Relaxed crystal structures

TlAgZn2S4 (I-42m), relaxed in r2SCAN:
{"group": "I-42m", "cell": {"a": 5.601, "c": 11.423}, "sites": [["Ag", "2a", 0, 0, 0], ["Zn", "4d", 0, 0.5, 0.25], ["Tl", "2b", 0, 0, 0.5], ["S", "8i", 0.2518, 0.2518, 0.361]]}

AgZn2InS4 (I-42m), relaxed in LDA:
{"group": "I-42m", "cell": {"a": 5.473, "c": 11.049}, "sites": [["Ag", "2a", 0, 0, 0], ["Zn", "4d", 0, 0.5, 0.25], ["In", "2b", 0, 0, 0.5], ["S", "8i", 0.2495, 0.2495, 0.364]]}
